Relaxed structures: P63/mmc WS2(0001) on R-3m KDyS2(0001)

7 cells of WS2(0001) on 4 of KDyS2(0001), with [41-50] along [1-210]; the film is strained by −4.1% and −4.1% in the plane and +2.6% along its normal. The learned potential PET-MAD placed the film on the substrate, for up to three pairs of terminations. DFT then relaxed up to 6 Å on each side of the interface, with the rest of the substrate held and the rest of the film rigid, and the same atoms of each slab alone.

The strained slab of P63/mmc WS2(0001) alone (56 S and 28 W atoms), relaxed in r2SCAN+rVV10:
84
Lattice="-8.0367 0 0 4.0184 -6.96 0 0 0 35.84" pbc="T T F"
S -1.184 -6.683 6.835
S 1.686 -5.689 6.835
S -3.48 -4.694 6.835
S -0.609 -3.7 6.835
S -5.776 -2.706 6.835
S -2.906 -1.712 6.835
S -0.035 -0.717 6.835
W 3.407 -6.02 8.444
W -1.759 -5.026 8.445
W 1.111 -4.032 8.445
W -4.055 -3.038 8.445
W -1.185 -2.043 8.445
W -6.351 -1.049 8.444
W -3.481 -0.055 8.444
S -1.185 -6.682 10.053
S 1.685 -5.688 10.053
S -3.481 -4.694 10.053
S -0.611 -3.7 10.053
S -5.778 -2.705 10.053
S -2.908 -1.711 10.053
S -0.037 -0.717 10.053
S 3.399 -6.033 13.127
S -1.768 -5.038 13.127
S 1.103 -4.044 13.127
S -4.064 -3.05 13.127
S -1.193 -2.055 13.127
S -6.36 -1.061 13.127
S -3.49 -0.067 13.127
W -1.193 -6.695 14.733
W 1.677 -5.701 14.733
W -3.489 -4.707 14.733
W -0.619 -3.712 14.733
W -5.786 -2.718 14.733
W -2.915 -1.724 14.733
W -0.045 -0.729 14.733
S 3.399 -6.032 16.34
S -1.768 -5.038 16.34
S 1.103 -4.044 16.34
S -4.064 -3.049 16.34
S -1.194 -2.055 16.34
S -6.36 -1.061 16.34
S -3.49 -0.067 16.34
S -1.195 -6.689 19.501
S 1.675 -5.695 19.501
S -3.491 -4.701 19.501
S -0.621 -3.707 19.501
S -5.787 -2.712 19.501
S -2.917 -1.718 19.501
S -0.047 -0.724 19.501
W 3.397 -6.027 21.107
W -1.77 -5.033 21.107
W 1.1 -4.039 21.107
W -4.066 -3.044 21.107
W -1.196 -2.05 21.107
W -6.362 -1.056 21.107
W -3.492 -0.061 21.107
S -1.195 -6.689 22.712
S 1.675 -5.694 22.712
S -3.491 -4.7 22.712
S -0.621 -3.706 22.712
S -5.787 -2.712 22.712
S -2.917 -1.717 22.712
S -0.047 -0.723 22.712
S 3.395 -6.021 25.787
S -1.772 -5.027 25.787
S 1.099 -4.032 25.787
S -4.068 -3.038 25.787
S -1.197 -2.044 25.787
S -6.364 -1.05 25.787
S -3.494 -0.055 25.787
W -1.196 -6.684 27.395
W 1.674 -5.69 27.395
W -3.493 -4.695 27.395
W -0.622 -3.701 27.395
W -5.789 -2.707 27.395
W -2.919 -1.713 27.395
W -0.048 -0.718 27.395
S 3.396 -6.02 29.005
S -1.77 -5.026 29.005
S 1.1 -4.031 29.005
S -4.066 -3.037 29.005
S -1.196 -2.043 29.005
S -6.363 -1.048 29.005
S -3.492 -0.054 29.005
